Relaxed structures: P-6m2 NbN(10-10) on Pnma SrHfO3(010)

4 cells of NbN(10-10) on 1 of SrHfO3(010), with [0001] along [001]; the film is strained by +0.3% and −2.0% in the plane and +0.6% along its normal. The learned potential PET-MAD placed the film on the substrate, for up to three pairs of terminations. DFT then relaxed up to 6 Å on each side of the interface, with the rest of the substrate held and the rest of the film rigid, and the same atoms of each slab alone.

The interface (10 Hf, 20 N, 20 Nb, 30 O and 10 Sr atoms), relaxed in r2SCAN+rVV10:
90
Lattice="5.7614 0 0 0 5.779 0 0 0 44.8" pbc="T T F"
O 3.241 2.734 6.7
O 5.402 5.622 6.699
Sr 2.999 0.218 6.84
Sr 5.648 3.11 6.843
O 1.177 1.712 8.462
O 1.706 4.602 8.462
Hf 0.015 0.022 8.695
Hf 2.866 2.91 8.695
O 4.068 1.192 8.983
O 4.577 4.08 8.983
O 0.386 0.096 10.778
Sr 5.743 2.741 10.795
O 2.497 2.986 10.778
Sr 2.902 5.629 10.794
O 4.139 1.263 12.518
O 4.503 4.152 12.518
Hf 0 0 12.81
Hf 2.881 2.889 12.81
O 1.258 1.627 13.101
O 1.622 4.516 13.101
Sr 2.851 0.141 14.846
O 3.273 2.81 14.846
Sr 0.03 3.031 14.846
O 5.369 5.7 14.846
O 1.258 1.627 16.591
O 1.622 4.516 16.591
Hf 0 0 16.883
Hf 2.881 2.889 16.883
O 4.139 1.263 17.174
O 4.503 4.152 17.174
O 0.393 0.079 18.919
Sr 5.731 2.748 18.919
O 2.488 2.969 18.919
Sr 2.91 5.638 18.919
O 4.155 1.275 20.634
O 4.487 4.165 20.632
Hf 2.886 2.879 20.949
Hf 5.756 5.768 20.948
O 1.282 1.601 21.271
O 1.6 4.492 21.269
Sr 2.832 0.091 23.025
O 3.342 2.846 22.981
Sr 0.05 2.978 23.031
O 5.302 5.733 22.981
O 1.422 1.491 24.641
O 1.463 4.381 24.641
Hf 0.006 0.036 24.964
Hf 2.878 2.925 24.964
O 4.312 1.459 25.365
O 4.335 4.347 25.371
N 0.066 0.018 27.167
N 2.824 0.017 27.222
N 0.064 2.906 27.222
N 2.821 2.907 27.167
Nb 4.323 1.461 27.663
Nb 4.325 4.351 27.657
Nb 1.444 1.462 27.852
Nb 1.444 4.352 27.853
N 2.888 1.468 29.554
N 5.76 1.455 29.554
N 2.887 4.344 29.555
N 0 4.358 29.554
Nb 1.445 0.017 30.419
Nb 4.324 0.017 30.385
Nb 1.443 2.906 30.419
Nb 4.324 2.906 30.385
N 0.003 0.017 32.121
N 2.884 0.017 32.121
N 0.003 2.906 32.121
N 2.884 2.906 32.121
Nb 1.444 1.461 32.982
Nb 4.324 1.461 32.982
Nb 1.444 4.351 32.982
Nb 4.324 4.351 32.982
N 0.001 1.46 34.689
N 2.881 1.46 34.689
N 0.001 4.349 34.689
N 2.881 4.349 34.689
Nb 1.442 0.015 35.559
Nb 4.323 0.015 35.559
Nb 1.442 2.904 35.559
Nb 4.323 2.904 35.559
N 0.001 0.012 37.239
N 2.881 0.012 37.239
N 0.001 2.902 37.239
N 2.881 2.902 37.239
Nb 1.443 1.459 38.111
Nb 4.324 1.459 38.111
Nb 1.443 4.349 38.111
Nb 4.324 4.349 38.111

The slab of Pnma SrHfO3(010) alone (10 Hf, 30 O and 10 Sr atoms), relaxed in r2SCAN+rVV10:
50
Lattice="5.7614 0 0 0 5.779 0 0 0 32" pbc="T T F"
O 3.241 2.734 6.757
O 5.402 5.622 6.757
Sr 2.999 0.218 6.897
Sr 5.648 3.11 6.901
O 1.177 1.712 8.519
O 1.706 4.602 8.519
Hf 0.015 0.022 8.752
Hf 2.866 2.91 8.753
O 4.068 1.192 9.04
O 4.577 4.08 9.04
O 0.386 0.096 10.835
O 2.497 2.986 10.836
Sr 5.743 2.741 10.852
Sr 2.902 5.629 10.851
O 4.139 1.263 12.575
O 4.503 4.152 12.575
Hf 0 0 12.867
Hf 2.881 2.889 12.867
O 1.258 1.627 13.158
O 1.622 4.516 13.158
Sr 2.851 0.141 14.903
O 3.273 2.81 14.903
Sr 0.03 3.031 14.903
O 5.369 5.7 14.903
O 1.258 1.627 16.649
O 1.622 4.516 16.649
Hf 0 0 16.94
Hf 2.881 2.889 16.94
O 4.139 1.263 17.231
O 4.503 4.152 17.231
O 0.393 0.079 18.977
Sr 5.731 2.748 18.977
O 2.488 2.969 18.977
Sr 2.91 5.638 18.977
O 4.147 1.27 20.708
O 4.495 4.16 20.707
Hf 2.873 2.877 20.995
Hf 0.007 5.766 20.995
O 1.254 1.631 21.309
O 1.627 4.52 21.308
O 3.258 2.852 23.047
O 5.383 5.74 23.047
Sr 2.834 0.065 23.169
Sr 0.046 2.955 23.169
O 1.407 1.479 24.792
O 1.473 4.368 24.793
Hf 5.706 0.011 24.981
Hf 2.936 2.9 24.981
O 4.273 1.401 25.253
O 4.368 4.29 25.254

The strained slab of P-6m2 NbN(10-10) alone (20 N and 20 Nb atoms), relaxed in r2SCAN+rVV10:
40
Lattice="5.7614 0 0 0 5.779 0 0 0 24" pbc="T T F"
N 0.007 0.016 6.523
N 2.887 0.016 6.523
N 0.007 2.905 6.523
N 2.887 2.905 6.523
Nb 1.447 1.461 7.139
Nb 4.327 1.461 7.139
Nb 1.447 4.351 7.139
Nb 4.328 4.351 7.139
N 0.007 1.46 8.906
N 2.888 1.46 8.906
N 0.007 4.349 8.905
N 2.888 4.35 8.906
Nb 1.447 0.015 9.763
Nb 4.328 0.015 9.763
Nb 1.447 2.905 9.763
Nb 4.328 2.905 9.763
N 0.007 0.016 11.484
N 2.888 0.016 11.484
N 0.007 2.905 11.484
N 2.888 2.905 11.484
Nb 1.447 1.46 12.345
Nb 4.328 1.46 12.345
Nb 1.447 4.35 12.345
Nb 4.328 4.35 12.345
N 0.004 1.459 14.052
N 2.885 1.459 14.052
N 0.004 4.348 14.052
N 2.885 4.348 14.052
Nb 1.446 0.014 14.922
Nb 4.326 0.014 14.922
Nb 1.446 2.903 14.922
Nb 4.326 2.903 14.922
N 0.004 0.011 16.602
N 2.885 0.011 16.602
N 0.004 2.901 16.602
N 2.885 2.901 16.602
Nb 1.447 1.458 17.474
Nb 4.327 1.458 17.474
Nb 1.447 4.348 17.474
Nb 4.327 4.348 17.474

The interface (10 Hf, 20 N, 20 Nb, 30 O and 10 Sr atoms), relaxed in r2SCAN+rVV10:
90
Lattice="5.7614 0 0 0 5.779 0 0 0 46.08" pbc="T T F"
O 4.234 1.351 7.124
O 4.414 4.239 7.117
Hf 5.706 0.008 7.373
Hf 2.937 2.899 7.373
O 1.383 1.493 7.554
O 1.503 4.384 7.555
Sr 2.836 0.076 9.186
Sr 0.044 2.965 9.183
O 3.25 2.837 9.312
O 5.396 5.722 9.311
O 1.238 1.646 11.053
O 1.643 4.537 11.056
Hf 2.87 2.878 11.358
Hf 0.008 5.767 11.358
O 4.139 1.263 11.636
O 4.503 4.152 11.636
O 0.393 0.079 13.381
Sr 5.731 2.748 13.381
O 2.488 2.969 13.381
Sr 2.91 5.638 13.381
O 4.139 1.263 15.127
O 4.503 4.152 15.127
Hf 0 0 15.418
Hf 2.881 2.889 15.418
O 1.258 1.627 15.709
O 1.622 4.516 15.709
Sr 2.851 0.141 17.455
O 3.273 2.81 17.455
Sr 0.03 3.031 17.455
O 5.369 5.7 17.455
O 1.258 1.627 19.2
O 1.622 4.516 19.2
Hf 0 0 19.491
Hf 2.881 2.889 19.491
O 4.139 1.263 19.782
O 4.503 4.152 19.782
O 0.378 0.074 21.536
Sr 5.738 2.745 21.524
O 2.496 2.978 21.516
Sr 2.906 5.63 21.525
O 4.094 1.197 23.324
O 4.568 4.106 23.343
Hf 0.011 0.004 23.541
Hf 2.861 2.913 23.621
O 1.172 1.686 23.805
O 1.677 4.602 23.825
O 3.197 2.729 25.547
Sr 5.668 2.999 25.515
Sr 2.866 0.258 25.555
O 5.517 5.697 25.701
Nb 5.666 5.679 27.679
N 1.387 1.327 27.891
N 1.366 4.218 27.897
N 4.226 1.316 27.979
N 4.245 4.224 27.976
Nb 2.805 2.772 28.555
Nb 5.681 2.764 28.741
Nb 2.796 5.651 28.809
N 1.332 2.768 30.392
N 4.268 2.768 30.407
N 1.451 5.658 30.493
N 4.138 5.658 30.508
Nb 5.678 1.313 31.25
Nb 2.797 1.321 31.295
Nb 2.797 4.213 31.295
Nb 5.678 4.226 31.253
N 1.356 1.322 32.988
N 4.237 1.322 32.988
N 1.356 4.212 32.988
N 4.237 4.212 32.988
Nb 2.796 2.767 33.849
Nb 5.677 2.767 33.849
Nb 2.796 5.656 33.849
Nb 5.677 5.656 33.849
N 1.353 2.765 35.556
N 4.234 2.765 35.556
N 1.353 5.655 35.556
N 4.234 5.655 35.556
Nb 2.795 1.32 36.426
Nb 5.676 1.32 36.426
Nb 2.795 4.21 36.426
Nb 5.676 4.21 36.426
N 1.353 1.317 38.106
N 4.234 1.317 38.106
N 1.353 4.207 38.106
N 4.234 4.207 38.106
Nb 2.796 2.765 38.978
Nb 5.677 2.765 38.978
Nb 2.796 5.654 38.978
Nb 5.677 5.654 38.978

The slab of Pnma SrHfO3(010) alone (10 Hf, 30 O and 10 Sr atoms), relaxed in r2SCAN+rVV10:
50
Lattice="5.7614 0 0 0 5.779 0 0 0 32" pbc="T T F"
O 4.234 1.351 6.765
O 4.414 4.239 6.758
Hf 5.706 0.008 7.014
Hf 2.937 2.899 7.014
O 1.383 1.493 7.195
O 1.503 4.384 7.196
Sr 2.836 0.076 8.827
Sr 0.044 2.965 8.824
O 3.25 2.837 8.953
O 5.396 5.722 8.952
O 1.238 1.646 10.694
O 1.643 4.537 10.697
Hf 2.87 2.878 10.999
Hf 0.008 5.767 10.999
O 4.139 1.263 11.277
O 4.503 4.152 11.277
O 0.393 0.079 13.022
Sr 5.731 2.748 13.022
O 2.488 2.969 13.022
Sr 2.91 5.638 13.022
O 4.139 1.263 14.768
O 4.503 4.152 14.768
Hf 0 0 15.059
Hf 2.881 2.889 15.059
O 1.258 1.627 15.35
O 1.622 4.516 15.35
Sr 2.851 0.141 17.096
O 3.273 2.81 17.096
Sr 0.03 3.031 17.096
O 5.369 5.7 17.096
O 1.258 1.627 18.841
O 1.622 4.516 18.841
Hf 0 0 19.132
Hf 2.881 2.889 19.132
O 4.139 1.263 19.424
O 4.503 4.152 19.424
Sr 5.742 2.74 21.146
Sr 2.901 5.629 21.146
O 0.381 0.087 21.17
O 2.499 2.977 21.17
O 4.062 1.19 22.966
O 4.577 4.081 22.965
Hf 0.014 0.024 23.242
Hf 2.865 2.914 23.242
O 1.168 1.725 23.467
O 1.712 4.614 23.468
Sr 2.994 0.218 25.091
Sr 5.647 3.107 25.09
O 3.229 2.743 25.241
O 5.411 5.634 25.241
